Relaxed structures from a DFT study of the etch step (*N)SiF3 + HCl(g) → *NH + SiClF3(g) (HCl breaking the last Si-N back bond; once the site has reacted with 2 HF) on amorphous Si3N4 with 4.3 NH2 and 4.3 NH per nm²

They can include metastable forms, forms that only their symmetry keeps from distorting, and reference structures, such as a clean host or a free molecule. Many lattices were held, and may come from another functional. Learned potentials proposed many of the starting structures, and made any amorphous part.

A slab (1 Cl, 3 F, 29 H, 45 N and 31 Si atoms), relaxed in r2SCAN+rVV10 with the first 39 atoms held:
109
Lattice="10.7284 0 0 0.5929 10.8538 0 0 0 25" pbc="T T F"
H 2.188 4.547 6
H 5.754 2.33 6.18
H 10.494 4.261 6.169
H 3.997 7.335 6.398
H 6.981 8.052 6.418
H 3.483 2.948 6.589
H 6.258 10.457 6.727
H 5.228 4.859 6.786
Si 1.007 4.577 6.898
H 1.956 8.568 7.009
H 10.335 1.802 7.179
N 3.734 6.919 7.282
Si 5.192 1.868 7.478
N 3.711 2.662 7.536
N 8.811 6.255 7.483
H 2.967 10.382 7.474
N 5.474 0.144 7.553
H 8.732 0.884 7.606
H 11.187 8.916 7.608
N 0.959 6.191 7.706
Si 7.428 7.49 7.714
N 8.138 0.096 7.828
Si 4.791 5.75 7.882
Si 2.231 7.385 7.867
N 10.335 8.554 8.019
N 1.193 3.546 8.275
Si 10.277 6.88 8.401
N 3.258 10.443 8.433
Si 10.619 2.415 8.501
N 6.178 6.616 8.522
Si 6.697 0.455 8.707
N 6.376 2.136 8.839
Si 2.889 3.427 8.774
Si 9.291 9.658 8.783
Si 8.696 4.95 8.914
N 7.897 8.588 8.904
N 9.094 3.269 8.985
N 3.942 4.813 9.137
N 2.371 7.853 9.543
Si 2.26 0.788 9.634
N 0.538 1.148 9.587
Si 3.487 9.259 9.638
Si 7.47 3.046 9.829
N 9.794 5.981 9.782
N 7.27 4.746 9.862
N 3.093 2.241 9.982
N 4.989 8.64 10.004
Si 6.658 8.908 10.047
Si 6.442 6.2 10.208
N 9.659 10.442 10.317
N 7.108 10.532 10.344
Si 3.911 5.098 10.827
Si 10.496 0.285 10.898
N 3.403 10.553 10.863
Si 1.962 7.076 11.102
N 7.096 7.566 11.069
N 5.029 6.273 11.228
N 2.281 5.366 11.269
Si 10.023 5.795 11.438
N 7.696 2.561 11.472
Si 8.422 10.336 11.52
Si 3.631 2.442 11.619
N 4.592 3.797 11.629
Si 4.723 7.917 11.599
N 10.493 4.159 11.787
N 11.101 7.113 11.752
N 0.975 9.79 11.755
N 3.056 7.983 12.134
N 4.747 1.269 12.221
N 10.228 1.421 12.162
Si 4.495 10.651 12.228
Si 9.334 2.892 12.258
Si 1.413 4.275 12.378
N 8.946 8.885 12.442
H 1.45 2.037 12.459
N 2.193 2.742 12.528
H 5.065 4.011 12.505
N 8.711 6.024 12.505
Si 10.638 8.614 12.487
N 5.422 9.227 12.509
Si 6.436 1.815 12.551
Si 7.904 7.51 12.568
N 7.391 0.433 12.883
Si 2.197 9.323 12.884
H 10.174 0.941 13.056
H 8.693 5.393 13.3
H 5.577 9.039 13.495
N 3.269 10.526 13.519
H 7.857 10.729 13.717
N 6.172 2.89 13.856
N 9.073 3.258 13.936
N 0.911 8.78 13.93
N 1.327 4.887 13.994
N 7.011 7.48 14.04
H 1.137 5.875 14.11
H 6.95 3.411 14.238
H 9.925 3.642 14.345
H 8.741 2.502 14.525
H 5.467 2.65 14.54
H 6.816 6.579 14.455
H 2.085 4.607 14.604
H 1.005 8.086 14.659
H 7.176 8.171 14.758
Si 2.412 0.528 14.917
F 0.974 1.157 15.068
F 3.472 1.676 15.159
Cl 6.427 10.297 16.239
F 3.173 10.455 16.209
H 5.158 10.173 16.431

A slab (1 Cl, 3 F, 29 H, 45 N and 31 Si atoms), relaxed in r2SCAN+rVV10 with the first 39 atoms held:
109
Lattice="10.7284 0 0 0.5929 10.8538 0 0 0 25" pbc="T T F"
H 2.188 4.547 6
H 5.754 2.33 6.18
H 10.494 4.261 6.169
H 3.997 7.335 6.398
H 6.981 8.052 6.418
H 3.483 2.948 6.589
H 6.258 10.457 6.727
H 5.228 4.859 6.786
Si 1.007 4.577 6.898
H 1.956 8.568 7.009
H 10.335 1.802 7.179
N 3.734 6.919 7.282
Si 5.192 1.868 7.478
N 3.711 2.662 7.536
N 8.811 6.255 7.483
H 2.967 10.382 7.474
N 5.474 0.144 7.553
H 8.732 0.884 7.606
H 11.187 8.916 7.608
N 0.959 6.191 7.706
Si 7.428 7.49 7.714
N 8.138 0.096 7.828
Si 4.791 5.75 7.882
Si 2.231 7.385 7.867
N 10.335 8.554 8.019
N 1.193 3.546 8.275
Si 10.277 6.88 8.401
N 3.258 10.443 8.433
Si 10.619 2.415 8.501
N 6.178 6.616 8.522
Si 6.697 0.455 8.707
N 6.376 2.136 8.839
Si 2.889 3.427 8.774
Si 9.291 9.658 8.783
Si 8.696 4.95 8.914
N 7.897 8.588 8.904
N 9.094 3.269 8.985
N 3.942 4.813 9.137
N 2.371 7.853 9.543
Si 2.255 0.792 9.626
N 0.538 1.143 9.586
Si 3.481 9.255 9.637
Si 7.467 3.048 9.83
N 9.793 5.983 9.781
N 7.269 4.747 9.857
N 3.099 2.235 9.97
N 4.985 8.648 9.996
Si 6.659 8.909 10.045
Si 6.445 6.2 10.207
N 9.668 10.42 10.324
N 7.111 10.533 10.341
Si 3.904 5.099 10.827
Si 10.49 0.289 10.902
N 3.385 10.563 10.88
Si 1.961 7.072 11.099
N 7.077 7.573 11.076
N 5.027 6.267 11.216
N 2.272 5.367 11.261
Si 10.021 5.808 11.439
N 7.683 2.577 11.475
Si 8.42 10.334 11.531
Si 3.62 2.446 11.607
N 4.568 3.805 11.648
Si 4.751 7.907 11.594
N 11.1 7.132 11.741
N 10.491 4.172 11.79
N 0.985 9.823 11.813
N 10.2 1.439 12.134
N 3.072 7.975 12.132
Si 4.559 10.656 12.147
N 4.75 1.282 12.196
H 1.394 2.043 12.339
Si 9.32 2.913 12.255
Si 1.411 4.268 12.375
N 8.94 8.881 12.438
N 2.161 2.713 12.484
H 5.046 4 12.528
N 8.706 6.027 12.496
Si 10.627 8.617 12.506
N 5.428 9.233 12.478
Si 6.443 1.822 12.562
Si 7.89 7.508 12.59
N 7.377 0.429 12.885
Si 2.194 9.263 12.906
H 10.146 0.969 13.032
H 8.701 5.409 13.302
H 5.684 9.18 13.469
N 3.351 10.433 13.66
H 7.788 10.738 13.725
N 6.148 2.897 13.859
N 9.061 3.266 13.93
N 0.914 8.738 13.946
N 1.37 4.859 13.994
H 1.206 5.846 14.145
N 7.04 7.434 14.053
H 6.931 3.422 14.229
H 9.907 3.65 14.348
H 4.085 9.948 14.287
H 6.767 6.543 14.439
H 8.715 2.518 14.52
F 0.788 1.251 14.647
H 5.531 2.561 14.589
H 2.107 4.53 14.605
H 0.98 8.061 14.693
H 6.82 8.203 14.679
Si 2.223 0.676 14.929
F 3.205 1.871 15.165
Cl 5.737 10.123 15.435
F 2.668 10.691 16.241

A slab (1 Cl, 3 F, 29 H, 45 N and 31 Si atoms), relaxed in r2SCAN+rVV10 with the first 39 atoms held:
109
Lattice="10.7284 0 0 0.5929 10.8538 0 0 0 25" pbc="T T F"
H 2.188 4.547 6
H 5.754 2.33 6.18
H 10.494 4.261 6.169
H 3.997 7.335 6.398
H 6.981 8.052 6.418
H 3.483 2.948 6.589
H 6.258 10.457 6.727
H 5.228 4.859 6.786
Si 1.007 4.577 6.898
H 1.956 8.568 7.009
H 10.335 1.802 7.179
N 3.734 6.919 7.282
Si 5.192 1.868 7.478
N 3.711 2.662 7.536
N 8.811 6.255 7.483
H 2.967 10.382 7.474
N 5.474 0.144 7.553
H 8.732 0.884 7.606
H 11.187 8.916 7.608
N 0.959 6.191 7.706
Si 7.428 7.49 7.714
N 8.138 0.096 7.828
Si 4.791 5.75 7.882
Si 2.231 7.385 7.867
N 10.335 8.554 8.019
N 1.193 3.546 8.275
Si 10.277 6.88 8.401
N 3.258 10.443 8.433
Si 10.619 2.415 8.501
N 6.178 6.616 8.522
Si 6.697 0.455 8.707
N 6.376 2.136 8.839
Si 2.889 3.427 8.774
Si 9.291 9.658 8.783
Si 8.696 4.95 8.914
N 7.897 8.588 8.904
N 9.094 3.269 8.985
N 3.942 4.813 9.137
N 2.371 7.853 9.543
Si 2.258 0.791 9.631
N 0.54 1.144 9.587
Si 3.481 9.258 9.634
Si 7.469 3.044 9.832
N 9.79 5.982 9.781
N 7.27 4.745 9.862
N 3.108 2.231 9.964
N 4.985 8.638 9.978
Si 6.658 8.91 10.049
Si 6.445 6.195 10.205
N 9.669 10.429 10.32
N 7.113 10.533 10.342
Si 3.908 5.095 10.828
Si 10.491 0.295 10.908
N 3.398 10.56 10.883
Si 1.96 7.069 11.095
N 7.094 7.562 11.07
N 5.031 6.27 11.225
N 2.277 5.366 11.263
Si 10.028 5.797 11.437
N 7.689 2.567 11.475
Si 8.427 10.345 11.527
Si 3.627 2.443 11.603
N 4.587 3.797 11.63
Si 4.72 7.911 11.571
N 11.098 7.128 11.724
N 10.492 4.165 11.785
N 0.985 9.819 11.799
N 3.061 7.978 12.13
N 4.749 1.277 12.202
N 10.194 1.426 12.151
Si 4.558 10.646 12.176
Si 9.328 2.902 12.263
Si 1.415 4.267 12.377
N 8.953 8.892 12.441
H 1.446 2.022 12.474
N 2.183 2.731 12.479
H 5.038 3.995 12.524
N 8.727 6.039 12.518
Si 10.636 8.612 12.491
N 5.44 9.216 12.454
Si 6.437 1.827 12.564
Si 7.917 7.518 12.562
N 7.361 0.425 12.883
Si 2.178 9.281 12.908
H 10.293 1.005 13.07
H 8.688 5.4 13.306
H 5.846 9.039 13.375
N 3.392 10.366 13.658
H 7.863 10.755 13.743
N 6.157 2.913 13.854
N 9.071 3.275 13.935
N 0.906 8.717 13.931
N 1.372 4.862 13.991
N 7.021 7.6 14.038
H 6.944 3.436 14.216
H 1.279 5.853 14.163
H 4.024 9.721 14.152
H 9.921 3.667 14.343
H 6.539 6.77 14.36
H 8.742 2.526 14.534
F 1 1.002 14.563
H 5.534 2.59 14.586
H 2.02 4.432 14.639
H 0.979 8.036 14.673
H 7.463 8.062 14.822
Si 2.503 0.644 15.096
F 2.905 2.172 15.325
Cl 4.709 0.147 15.58
F 2.637 10.661 16.364

A slab (1 Cl, 3 F, 29 H, 45 N and 31 Si atoms), relaxed in r2SCAN+rVV10 with the first 39 atoms held:
109
Lattice="10.7284 0 0 0.5929 10.8538 0 0 0 25" pbc="T T F"
H 2.188 4.547 6
H 5.754 2.33 6.18
H 10.494 4.261 6.169
H 3.997 7.335 6.398
H 6.981 8.052 6.418
H 3.483 2.948 6.589
H 6.258 10.457 6.727
H 5.228 4.859 6.786
Si 1.007 4.577 6.898
H 1.956 8.568 7.009
H 10.335 1.802 7.179
N 3.734 6.919 7.282
Si 5.192 1.868 7.478
N 3.711 2.662 7.536
N 8.811 6.255 7.483
H 2.967 10.382 7.474
N 5.474 0.144 7.553
H 8.732 0.884 7.606
H 11.187 8.916 7.608
N 0.959 6.191 7.706
Si 7.428 7.49 7.714
N 8.138 0.096 7.828
Si 4.791 5.75 7.882
Si 2.231 7.385 7.867
N 10.335 8.554 8.019
N 1.193 3.546 8.275
Si 10.277 6.88 8.401
N 3.258 10.443 8.433
Si 10.619 2.415 8.501
N 6.178 6.616 8.522
Si 6.697 0.455 8.707
N 6.376 2.136 8.839
Si 2.889 3.427 8.774
Si 9.291 9.658 8.783
Si 8.696 4.95 8.914
N 7.897 8.588 8.904
N 9.094 3.269 8.985
N 3.942 4.813 9.137
N 2.371 7.853 9.543
Si 2.259 0.792 9.641
N 0.54 1.142 9.584
Si 3.482 9.261 9.638
Si 7.47 3.044 9.828
N 9.79 5.979 9.777
N 7.275 4.746 9.868
N 3.09 2.245 9.987
N 4.985 8.634 9.974
Si 6.656 8.915 10.05
Si 6.446 6.196 10.202
N 9.678 10.422 10.319
N 7.119 10.536 10.342
Si 3.924 5.085 10.825
Si 10.505 0.288 10.908
N 3.402 10.561 10.889
Si 1.97 7.056 11.089
N 7.093 7.563 11.071
N 5.036 6.268 11.23
N 2.296 5.349 11.28
Si 10.035 5.793 11.428
N 7.699 2.553 11.463
Si 8.435 10.343 11.522
Si 3.652 2.447 11.617
N 4.644 3.782 11.584
Si 4.718 7.912 11.568
N 11.106 7.119 11.705
N 10.496 4.156 11.768
N 0.996 9.81 11.796
N 10.199 1.418 12.147
N 3.062 7.958 12.123
N 4.75 1.265 12.224
Si 9.336 2.888 12.248
Si 4.516 10.644 12.233
Si 1.406 4.27 12.385
N 8.961 8.888 12.435
Si 6.442 1.819 12.548
H 5.097 3.997 12.472
N 8.756 6.05 12.532
Si 10.645 8.602 12.472
N 5.436 9.218 12.457
N 2.27 2.796 12.572
Si 7.926 7.518 12.551
H 1.636 2.051 12.849
N 7.369 0.42 12.882
Si 2.189 9.26 12.912
H 10.265 0.982 13.06
H 8.653 5.367 13.275
H 5.88 9.018 13.357
N 3.372 10.341 13.678
H 7.911 10.749 13.745
N 6.205 2.937 13.818
N 9.081 3.276 13.92
N 0.894 8.699 13.918
N 1.237 4.876 13.993
N 7.021 7.61 14.036
H 0.846 5.801 14.119
H 6.994 3.473 14.156
H 3.969 9.68 14.186
H 9.94 3.651 14.325
H 6.458 6.8 14.274
F 0.988 1.038 14.537
H 8.739 2.534 14.521
H 5.512 2.741 14.525
H 2.023 4.743 14.617
H 0.983 8.021 14.661
H 7.582 7.857 14.843
Si 2.166 0.411 15.435
Cl 4.13 1.082 15.636
F 2.604 9.772 15.99
F 1.667 1.167 16.769

A slab (1 Cl, 3 F, 29 H, 45 N and 31 Si atoms), relaxed in r2SCAN+rVV10 with the first 39 atoms held:
109
Lattice="10.7284 0 0 0.5929 10.8538 0 0 0 25" pbc="T T F"
H 2.188 4.547 6
H 5.754 2.33 6.18
H 10.494 4.261 6.169
H 3.997 7.335 6.398
H 6.981 8.052 6.418
H 3.483 2.948 6.589
H 6.258 10.457 6.727
H 5.228 4.859 6.786
Si 1.007 4.577 6.898
H 1.956 8.568 7.009
H 10.335 1.802 7.179
N 3.734 6.919 7.282
Si 5.192 1.868 7.478
N 3.711 2.662 7.536
N 8.811 6.255 7.483
H 2.967 10.382 7.474
N 5.474 0.144 7.553
H 8.732 0.884 7.606
H 11.187 8.916 7.608
N 0.959 6.191 7.706
Si 7.428 7.49 7.714
N 8.138 0.096 7.828
Si 4.791 5.75 7.882
Si 2.231 7.385 7.867
N 10.335 8.554 8.019
N 1.193 3.546 8.275
Si 10.277 6.88 8.401
N 3.258 10.443 8.433
Si 10.619 2.415 8.501
N 6.178 6.616 8.522
Si 6.697 0.455 8.707
N 6.376 2.136 8.839
Si 2.889 3.427 8.774
Si 9.291 9.658 8.783
Si 8.696 4.95 8.914
N 7.897 8.588 8.904
N 9.094 3.269 8.985
N 3.942 4.813 9.137
N 2.371 7.853 9.543
Si 2.261 0.79 9.643
N 0.54 1.149 9.586
Si 3.488 9.26 9.636
Si 7.469 3.045 9.828
N 9.796 5.976 9.779
N 7.275 4.747 9.87
N 3.087 2.25 9.995
N 4.989 8.629 9.982
Si 6.657 8.912 10.055
Si 6.445 6.2 10.205
N 9.673 10.44 10.314
N 7.119 10.534 10.343
Si 3.931 5.087 10.826
Si 10.506 0.292 10.904
N 3.408 10.552 10.868
Si 1.976 7.062 11.1
N 7.109 7.558 11.067
N 5.036 6.276 11.237
N 2.305 5.347 11.296
Si 10.038 5.791 11.431
N 7.701 2.552 11.467
Si 8.439 10.336 11.516
Si 3.67 2.445 11.619
N 4.67 3.78 11.568
Si 4.706 7.923 11.582
N 11.112 7.109 11.725
N 10.497 4.149 11.774
N 0.983 9.798 11.764
N 3.054 7.973 12.13
N 4.763 1.259 12.228
N 10.222 1.418 12.166
Si 9.339 2.883 12.246
Si 4.49 10.643 12.244
Si 1.408 4.262 12.385
N 8.97 8.882 12.435
Si 6.445 1.801 12.541
H 5.11 4.007 12.457
N 8.762 6.05 12.537
Si 10.661 8.604 12.472
N 5.443 9.224 12.466
N 2.302 2.812 12.598
Si 7.927 7.518 12.551
N 7.398 0.422 12.885
H 1.743 2.038 12.948
Si 2.203 9.331 12.895
H 10.201 0.94 13.06
H 8.622 5.349 13.257
H 5.78 9.025 13.408
N 3.267 10.535 13.504
H 7.876 10.712 13.716
N 6.189 2.878 13.852
N 9.052 3.279 13.918
N 0.917 8.739 13.926
N 1.211 4.867 14.005
N 7.023 7.592 14.043
H 0.733 5.756 14.093
H 6.947 3.429 14.229
H 6.444 6.784 14.25
H 9.911 3.647 14.328
H 3.612 10.362 14.443
H 8.717 2.519 14.5
H 5.436 2.703 14.499
H 2.058 4.89 14.561
H 1.046 7.982 14.586
H 7.604 7.779 14.853
F 0.418 1.386 15.179
Cl 3.119 2.196 16.098
Si 1.432 1.152 16.346
F 2.355 10.48 16.479
F 0.729 1.603 17.673
